Relaxed surfaces of NaKAl2Se2Te2 (C2/c)

Miller indices refer to the conventional cell with roughly a = 11.6 Å, b = 11.2 Å, c = 15.3 Å, beta = 98.8°. A slab's termination, or an adsorbate's site, needn't be the most stable one. Unless it was free, the lattice is the bulk crystal's, which may come from another functional.

A (11-1) slab (16 Al, 8 K, 8 Na, 16 Se and 16 Te atoms), relaxed in r2SCAN+rVV10 with the first 32 atoms held:
64
Lattice="8.0265 0 0 1.6895 16.3346 0 0 0 31.32" pbc="T T F"
K 5.716 5.217 12.178
Te 1.909 4.151 12.67
Al 5.641 14.248 12.803
Al 1.492 14.236 12.906
Se 7.795 7.659 13.324
Se 3.823 7.738 13.443
Te 7.554 12.623 13.415
Te 3.593 12.831 13.541
Al 5.844 1.12 13.684
Al 1.815 6.481 13.78
Se 5.57 16.193 14.217
Se 9.542 16.24 14.258
K 1.655 10.153 14.446
Te 5.85 3.343 15.045
Na 5.568 10.657 15.205
Na 0.952 2.583 15.434
Na 6.52 6.543 15.886
Na 3.593 14.805 16.115
Te 1.623 5.784 16.275
K 7.507 15.309 16.874
Se 7.646 9.221 17.062
Se 3.592 9.269 17.103
Al 5.657 2.645 17.54
Al 1.629 8.006 17.636
Te 5.569 12.631 17.779
Se 3.649 1.388 17.878
Te 1.608 12.838 17.905
Se 7.704 1.467 17.996
Al 7.67 11.225 18.414
Al 3.521 11.213 18.517
Te 5.563 4.976 18.65
K 1.756 3.909 19.142
Na 5.806 7.397 8.213
Te 1.897 2.8 8.512
Na 7.059 3.45 8.831
Se 7.885 6.114 9.679
Se 3.807 6.172 9.725
K 7.693 12.221 9.84
Al 1.879 4.795 10.068
Te 5.781 9.547 10.345
Se 5.56 14.667 10.43
Te 1.807 9.767 10.486
Se 1.568 14.798 10.548
Al 7.537 15.85 10.628
Al 7.894 8.139 10.984
Al 3.706 8.136 11.077
Te 5.59 1.946 11.175
K 1.941 0.988 11.423
K 5.531 8.138 19.897
Te 1.883 7.181 20.145
Al 3.766 0.99 20.243
Al 7.605 0.988 20.336
Al 1.625 9.611 20.692
Se 7.593 10.663 20.772
Te 7.355 15.694 20.834
Se 3.602 10.794 20.89
Te 3.381 15.914 20.975
Al 5.593 4.331 21.252
K 1.469 13.24 21.48
Se 3.665 2.954 21.595
Se 7.614 3.012 21.641
Na 8.44 5.676 22.489
Te 5.576 6.327 22.808
Na 1.666 1.73 23.107

A (10-1) slab (24 Al, 12 K, 12 Na, 24 Se and 24 Te atoms), relaxed in r2SCAN+rVV10 with the first 36 atoms held:
96
Lattice="11.2198 0 0 0 17.5208 0 0 0 30.3277" pbc="T T F"
Se 7.74 7.225 12.643
Se 9.09 15.985 12.643
Se 2.13 7.342 12.732
Se 3.48 16.102 12.732
Al 2.066 0.42 13.371
Al 3.544 9.18 13.371
Te 3.368 2.627 13.703
K 4.867 5.7 13.651
Te 2.242 11.387 13.703
K 0.743 14.46 13.651
Te 10.481 4.805 14.161
Te 6.349 13.566 14.161
Al 0.768 6.875 14.645
Al 4.842 15.635 14.645
Na 8.588 2.064 14.71
Na 8.242 10.824 14.71
Se 5.064 8.735 15.164
Se 10.534 8.735 15.164
Se 0.546 17.495 15.164
Se 6.296 17.495 15.164
Na 8.242 6.645 15.618
Na 8.588 15.406 15.618
Al 4.842 1.834 15.683
Al 0.768 10.594 15.683
Te 6.349 3.904 16.167
Te 10.481 12.664 16.167
Te 2.242 6.082 16.624
Te 3.368 14.842 16.624
K 0.743 3.01 16.676
K 4.867 11.77 16.676
Al 3.544 8.289 16.957
Al 2.066 17.049 16.957
Se 3.48 1.367 17.595
Se 2.13 10.128 17.595
Se 9.09 1.485 17.685
Se 7.74 10.245 17.685
Se 7.581 4.367 7.722
Se 9.249 13.127 7.722
Te 7.869 8.424 8.709
Te 8.96 17.185 8.709
Al 8.69 6.067 8.785
Al 8.139 14.828 8.785
Te 4.498 2.002 8.998
K 10.047 2.75 8.985
Te 1.112 10.762 8.998
K 6.783 11.51 8.985
Al 6.097 3.882 9.593
Al 10.733 12.643 9.593
Na 2.713 8.195 9.88
Na 2.897 16.955 9.88
Se 10.568 5.749 10.164
Se 4.827 5.883 10.208
Se 6.261 14.509 10.164
Se 0.783 14.644 10.208
Al 6.357 7.651 10.732
Al 10.472 16.411 10.732
Na 2.765 3.7 10.811
Na 2.845 12.46 10.811
Te 0.609 1.053 11.297
Te 5.001 9.813 11.297
K 6.292 0.156 11.521
K 10.537 8.916 11.521
Te 7.618 3.241 11.701
Te 9.212 12.001 11.701
Al 9.075 5.334 12.054
Al 7.755 14.095 12.054
Al 7.755 3.375 18.274
Al 9.075 12.135 18.274
Te 9.212 5.468 18.627
Te 7.618 14.229 18.627
K 10.537 8.554 18.806
K 6.292 17.314 18.806
Te 5.001 7.656 19.031
Te 0.609 16.417 19.031
Na 2.845 5.01 19.516
Na 2.765 13.77 19.516
Al 10.472 1.059 19.596
Al 6.357 9.819 19.596
Se 0.783 2.826 20.12
Se 4.827 11.586 20.12
Se 6.261 2.961 20.163
Se 10.568 11.721 20.163
Na 2.897 0.514 20.448
Na 2.713 9.275 20.448
Al 10.733 4.827 20.734
Al 6.097 13.587 20.734
K 6.783 5.959 21.343
Te 1.112 6.707 21.329
K 10.047 14.72 21.343
Te 4.498 15.467 21.329
Al 8.139 2.642 21.543
Al 8.69 11.402 21.543
Te 8.96 0.285 21.619
Te 7.869 9.045 21.619
Se 9.249 4.343 22.605
Se 7.581 13.103 22.605

A (201) slab (24 Al, 12 K, 12 Na, 24 Se and 24 Te atoms), relaxed in r2SCAN+rVV10 with the first 62 atoms held:
96
Lattice="11.2198 0 0 -5.6099 17.2737 0 0 0 34.014" pbc="T T F"
Te 2.242 9.952 12.213
Na -2.978 11.105 12.184
Te 6.349 1.393 12.369
Te 4.871 16.482 12.617
Na 2.978 6.77 12.803
Te -2.242 7.923 12.774
K 0.743 2.288 12.879
Al -0.768 5.817 13.102
Al 3.544 14.331 13.218
Se 9.09 3.933 13.676
Se -0.686 12.561 13.749
Se 5.064 12.561 13.749
Se 3.48 3.916 13.823
Al 3.544 10.792 14.281
Al 4.842 2.033 14.397
K 6.353 5.561 14.62
Na 8.588 1.079 14.695
Te -2.242 17.2 14.724
Te 4.871 8.641 14.881
Te 0.739 6.456 15.129
Na -2.978 14.018 15.315
Te 2.242 15.171 15.286
K -0.743 9.535 15.39
Al 0.768 13.064 15.613
Al 2.066 4.305 15.729
Se 2.13 11.181 16.188
Se 0.546 2.535 16.261
Se 6.296 2.535 16.261
Se -3.48 11.164 16.334
Al 2.066 0.766 16.792
Al 6.378 9.28 16.908
K 4.867 12.809 17.131
Te 7.852 7.173 17.236
Na 2.632 8.327 17.207
Te -4.871 15.888 17.393
Te -0.739 13.703 17.641
Na 8.588 3.991 17.826
Te 3.368 5.145 17.797
K 0.743 16.783 17.902
Al 4.842 3.038 18.125
Al -2.066 11.552 18.241
Se 3.48 1.155 18.699
Se 9.09 1.137 18.846
Se -0.546 9.783 18.772
Se 4.924 9.783 18.772
Al -2.066 8.013 19.304
Al 4.842 16.528 19.42
K 0.743 2.783 19.643
Te 3.368 14.421 19.747
Na -2.632 15.574 19.718
Te -0.739 5.862 19.904
Te 6.349 3.677 20.152
Na 2.632 11.239 20.338
Te -3.368 12.392 20.309
K 4.867 6.757 20.414
Al 6.378 10.285 20.637
Al 7.676 1.526 20.753
Se 7.74 8.402 21.211
Se -4.924 17.03 21.284
Se 0.546 17.03 21.284
Se 2.13 8.385 21.357
Al 2.066 15.261 21.815
Na -2.81 9.799 8.537
Se 8.933 6.806 8.777
Te 9.064 2.727 9.648
Al -1.205 5.038 9.796
Te -1.018 11.868 9.863
K 0.133 8.518 10.169
Te 6.058 9.267 10.21
K 4.524 12.108 10.482
Al 7.452 7.218 10.742
Na 2.762 16.919 10.692
Se 0.658 5.358 11.177
Se 6.14 5.315 11.269
Se 2.09 13.937 11.315
Al 7.664 3.571 11.75
Al 0.659 12.043 11.788
K -0.621 15.453 12.269
Al 0.815 6.452 21.9
Na 8.253 5.586 22.147
Te 2.376 4.344 22.18
Te 0.589 13.186 22.212
K -0.803 10.143 22.284
K 5.884 14.049 22.423
Al 10.108 0.187 22.728
Te 9.148 2.486 22.766
Te 4.937 10.855 22.768
Al 3.495 8.764 23.304
Se -0.728 6.989 23.705
Se 5.065 7.007 23.827
Se 3.461 15.689 23.79
Al 3.323 5.533 24.178
Na 2.554 12.548 24.251
Al 0.994 7.302 25.21
Te 2.072 9.58 25.392
Se 2.116 5.519 26.169

A (11-1) slab (24 Al, 12 K, 12 Na, 24 Se and 24 Te atoms), relaxed in r2SCAN+rVV10 with the first 38 atoms held:
96
Lattice="8.0265 0 0 1.6895 16.3346 0 0 0 38.7454" pbc="T T F"
Te 5.85 3.343 15.045
Na 5.568 10.657 15.205
Na 0.952 2.583 15.434
Na 6.52 6.543 15.886
Na 3.593 14.805 16.115
Te 1.623 5.784 16.275
K 7.507 15.309 16.874
Se 7.646 9.221 17.062
Se 3.592 9.269 17.103
Al 5.657 2.645 17.54
Al 1.629 8.006 17.636
Te 5.569 12.631 17.779
Se 3.649 1.388 17.878
Te 1.608 12.838 17.905
Se 7.704 1.467 17.996
Al 7.67 11.225 18.414
Al 3.521 11.213 18.517
Te 5.563 4.976 18.65
K 1.756 3.909 19.142
K 5.532 8.259 19.604
Te 1.725 7.193 20.095
Al 3.767 0.956 20.228
Al 7.644 0.943 20.332
Se 7.611 10.702 20.749
Te 7.369 15.665 20.84
Se 3.639 10.781 20.868
Te 3.408 15.873 20.966
Al 5.659 4.163 21.109
Al 1.631 9.524 21.206
Se 3.696 2.9 21.642
Se 7.668 2.947 21.683
K 1.47 13.195 21.871
Te 5.665 6.385 22.47
Na 5.384 13.699 22.631
Na 0.768 5.625 22.86
Na 6.335 9.586 23.311
Na 1.719 1.512 23.54
Te 1.438 8.826 23.701
Na 5.811 7.436 8.235
Te 1.87 2.836 8.428
Na 7.032 3.482 8.835
Se 7.914 6.153 9.659
Se 3.855 6.143 9.755
Al 1.889 4.801 10.017
K 7.71 12.197 9.993
Te 5.796 9.539 10.423
Se 5.566 14.618 10.505
Te 1.84 9.746 10.564
Se 1.552 14.786 10.576
Al 7.52 15.843 10.664
Al 7.912 8.127 11.036
Al 3.736 8.094 11.126
Te 5.556 1.952 11.164
K 1.944 0.974 11.314
K 5.831 5.243 12.208
Te 1.846 4.098 12.599
Al 1.503 14.273 12.945
Al 5.613 14.251 12.895
Se 7.819 7.613 13.375
Se 3.85 7.664 13.484
Te 7.568 12.708 13.606
Te 3.567 12.839 13.579
Al 5.803 1.151 13.693
Al 1.834 6.401 13.754
Se 5.503 16.26 14.181
Se 9.533 16.314 14.198
K 1.675 10.068 14.38
K 5.613 2.101 24.365
Se 7.471 12.189 24.547
Se 3.474 12.244 24.565
Al 5.454 5.768 24.991
Al 1.484 11.018 25.053
Te 9.436 15.795 25.14
Te 5.411 15.664 25.167
Se 3.438 4.505 25.262
Se 7.495 4.556 25.37
Al 7.474 14.23 25.801
Al 3.364 14.253 25.85
Te 5.441 8.071 26.146
K 1.456 6.926 26.537
K 5.344 11.194 27.431
Al 3.551 4.075 27.619
Te 1.732 10.217 27.581
Al 7.402 4.042 27.709
Al 1.457 12.661 28.082
Te 5.447 2.423 28.181
Se 7.425 13.718 28.17
Se 3.412 13.885 28.241
Te 1.492 2.63 28.322
Al 5.399 7.368 28.728
K 9.294 16.306 28.752
Se 3.433 6.025 28.991
Se 7.4 6.016 29.087
Na 8.282 8.687 29.91
Te 5.417 9.333 30.318
Na 1.477 4.732 30.51

A (112) slab (24 Al, 12 K, 12 Na, 24 Se and 24 Te atoms), relaxed in r2SCAN+rVV10 with the first 42 atoms held:
96
Lattice="8.0265 0 0 2.2437 23.4132 0 0 0 33.7276" pbc="T T F"
K 7.775 11.607 13.824
Na 6.022 23.069 13.797
Se 1.863 14.321 13.957
Se 5.836 14.296 14.014
K 3.898 17.097 14.037
Se 5.755 1.889 14.533
K 9.936 22.502 14.51
Se 1.701 1.865 14.59
K 3.815 4.579 14.723
Na 7.812 16.53 14.751
Al 3.874 10.472 15.52
Al 7.718 2.785 15.57
Te 7.622 5.375 15.587
Te 3.682 7.883 15.624
Te 9.798 18.839 16.07
Na 8.579 8.488 16.227
Al 5.765 13.55 16.3
Al 1.887 13.652 16.28
Te 5.837 18.782 16.307
Se 1.828 11.269 16.5
Se 5.882 11.18 16.612
Se 7.767 22.291 17.116
Se 3.795 22.202 17.228
Te 7.813 14.689 17.421
Al 3.736 19.819 17.448
Al 7.885 19.921 17.428
Na 2.827 1.57 17.501
Te 3.852 14.632 17.657
Te 7.724 2.175 18.103
Te 3.784 4.683 18.141
Al 3.688 7.273 18.158
Al 9.775 22.999 18.208
K 7.591 5.479 19.004
Na 5.837 16.941 18.977
Se 1.679 8.193 19.137
Se 5.651 8.168 19.195
K 3.714 10.969 19.218
K 1.725 16.374 19.69
Se 7.814 19.175 19.713
Se 3.76 19.15 19.771
Na 7.627 10.401 19.931
K 5.874 21.864 19.904
Te 3.831 16.928 7.554
K 8.045 17.628 8.401
Al 3.907 19.279 8.408
Se 5.97 20.293 8.837
Se 9.95 20.436 8.868
K 4.032 22.926 9.46
Al 3.895 16.354 10.173
Te 3.573 13.829 10.362
Na 7.991 22.725 10.394
Te 7.72 1.529 10.956
Al 5.926 19.458 11.139
Te 3.771 1.538 11.16
Se 5.979 17.076 11.162
Se 1.941 17.295 11.227
Al 1.983 19.662 11.193
Na 8.445 14.798 11.526
Se 1.675 4.944 12.022
Se 5.69 5.068 11.974
Al 1.65 2.63 12.311
Al 5.832 2.763 12.289
Na 2.83 7.638 12.482
Te 7.906 20.441 12.496
Te 4.021 20.576 12.493
Te 7.941 8.424 12.933
Te 4.025 10.826 12.943
Al 3.859 13.36 12.943
Al 7.695 5.891 13.021
Al 3.71 4.167 20.707
Te 3.464 1.634 20.794
Al 9.79 20.111 20.785
Te 9.624 22.645 20.785
Na 0.549 2.42 21.246
Te 1.602 12.895 21.235
Te 5.744 13.03 21.232
Al 5.574 7.295 21.438
Al 1.729 7.427 21.417
Se 1.704 5.113 21.705
Se 5.715 4.99 21.753
Na 5.204 18.673 22.202
Al 3.64 13.809 22.535
Se 3.681 16.176 22.5
Te 7.634 8.52 22.567
Al 7.724 14.013 22.588
Se 7.671 16.395 22.565
Te 3.686 8.529 22.771
Na 5.658 10.746 23.334
Te 2.05 19.641 23.366
Al 1.728 17.117 23.555
K 1.59 10.545 24.267
Se 3.699 13.035 24.859
Se 7.679 13.178 24.89
Al 1.716 14.192 25.32
K 5.605 15.842 25.327
Te 1.792 16.543 26.174

A (10-1) slab (40 Al, 20 K, 20 Na, 40 Se and 40 Te atoms), relaxed in r2SCAN+rVV10 with the first 60 atoms held:
160
Lattice="11.2198 0 0 0 17.5208 0 0 0 40.2324" pbc="T T F"
Na 8.242 6.645 15.618
Na 8.588 15.406 15.618
Al 4.842 1.834 15.683
Al 0.768 10.594 15.683
Te 6.349 3.904 16.167
Te 10.481 12.664 16.167
Te 2.242 6.082 16.624
Te 3.368 14.842 16.624
K 0.743 3.01 16.676
K 4.867 11.77 16.676
Al 3.544 8.289 16.957
Al 2.066 17.049 16.957
Se 3.48 1.367 17.595
Se 2.13 10.128 17.595
Se 9.09 1.485 17.685
Se 7.74 10.245 17.685
Al 7.676 3.323 18.323
Al 9.154 12.084 18.323
K 10.477 8.603 18.604
K 6.353 17.363 18.604
Te 8.978 5.53 18.656
Te 7.852 14.29 18.656
Te 4.871 7.708 19.113
Te 0.739 16.469 19.113
Al 10.452 1.018 19.597
Al 6.378 9.778 19.597
Na 2.978 4.967 19.662
Na 2.632 13.727 19.662
Se 0.686 2.877 20.116
Se 6.156 2.877 20.116
Se 4.924 11.638 20.116
Se 10.674 11.638 20.116
Na 2.978 0.788 20.57
Al 10.452 4.737 20.635
Na 2.632 9.548 20.57
Al 6.378 13.498 20.635
Te 0.739 6.807 21.119
Te 4.871 15.567 21.119
Te 8.978 0.225 21.577
K 6.353 5.913 21.629
Te 7.852 8.985 21.577
K 10.477 14.673 21.629
Al 7.676 2.432 21.909
Al 9.154 11.192 21.909
Se 9.09 4.27 22.548
Se 7.74 13.031 22.548
Se 3.48 4.388 22.637
Se 2.13 13.148 22.637
Al 2.066 6.226 23.275
Al 3.544 14.987 23.275
K 0.743 2.745 23.556
Te 3.368 8.433 23.608
K 4.867 11.506 23.556
Te 2.242 17.193 23.608
Te 6.349 1.851 24.066
Te 10.481 10.611 24.066
Al 4.842 3.921 24.55
Al 0.768 12.681 24.55
Na 8.588 7.87 24.615
Na 8.242 16.63 24.615
Se 7.561 4.457 7.722
Se 9.268 13.218 7.722
Te 7.954 8.533 8.72
Te 8.876 17.294 8.72
Al 8.696 6.147 8.778
Al 8.133 14.907 8.778
K 10.08 2.828 8.914
K 6.749 11.588 8.914
Te 4.352 2.217 9.069
Te 1.258 10.977 9.069
Al 6.064 4.017 9.597
Al 10.765 12.778 9.597
Na 2.835 8.382 9.892
Na 2.775 17.143 9.892
Se 10.589 5.804 10.133
Se 6.241 14.564 10.133
Se 4.877 6.057 10.217
Se 0.733 14.818 10.217
Al 6.442 7.788 10.761
Al 10.388 16.548 10.761
Na 2.682 3.951 10.947
Na 2.928 12.712 10.947
Te 0.501 1.186 11.379
Te 5.109 9.946 11.379
K 6.206 0.255 11.473
K 10.623 9.015 11.473
Te 7.589 3.347 11.689
Te 9.241 12.107 11.689
Al 9.113 5.402 12.038
Al 7.717 14.162 12.038
Se 7.857 7.343 12.646
Se 8.972 16.104 12.646
Se 2.193 7.391 12.715
Se 3.417 16.152 12.715
Al 1.997 0.46 13.4
Al 3.613 9.221 13.4
K 4.971 5.704 13.598
K 0.639 14.465 13.598
Te 3.279 2.67 13.798
Te 2.331 11.431 13.798
Te 10.552 4.797 14.097
Te 6.278 13.558 14.097
Na 8.566 2.041 14.622
Al 0.803 6.904 14.616
Na 8.263 10.801 14.622
Al 4.807 15.664 14.616
Se 10.551 8.747 15.113
Se 6.278 17.507 15.113
Se 5.1 8.711 15.194
Se 0.51 17.472 15.194
Se 0.51 5.804 25.038
Se 5.1 14.564 25.038
Se 6.278 5.768 25.12
Se 10.551 14.528 25.12
Na 8.566 3.714 25.61
Al 4.807 7.611 25.616
Na 8.263 12.474 25.61
Al 0.803 16.372 25.616
Te 10.552 0.958 26.136
Te 6.278 9.718 26.136
Te 3.279 3.084 26.435
Te 2.331 11.845 26.435
K 4.971 0.05 26.634
K 0.639 8.811 26.634
Al 1.997 5.294 26.833
Al 3.613 14.055 26.833
Se 3.417 7.124 27.517
Se 2.193 15.884 27.517
Se 8.972 7.172 27.587
Se 7.857 15.932 27.587
Al 9.113 0.353 28.194
Al 7.717 9.113 28.194
Te 7.589 2.408 28.543
Te 9.241 11.168 28.543
K 6.206 5.5 28.76
K 10.623 14.261 28.76
Te 0.501 4.569 28.854
Te 5.109 13.329 28.854
Na 2.682 1.804 29.286
Na 2.928 10.564 29.286
Al 10.388 6.728 29.471
Al 6.442 15.488 29.471
Se 0.733 8.458 30.016
Se 4.877 17.218 30.016
Se 6.241 8.711 30.1
Se 10.589 17.472 30.1
Na 2.775 6.133 30.341
Na 2.835 14.893 30.341
Al 6.064 1.738 30.636
Al 10.765 10.498 30.636
Te 4.352 3.538 31.163
Te 1.258 12.298 31.163
K 10.08 2.927 31.318
K 6.749 11.687 31.318
Te 8.876 5.982 31.512
Al 8.133 8.369 31.454
Te 7.954 14.742 31.512
Al 8.696 17.129 31.454
Se 7.561 1.298 32.51
Se 9.268 10.058 32.51
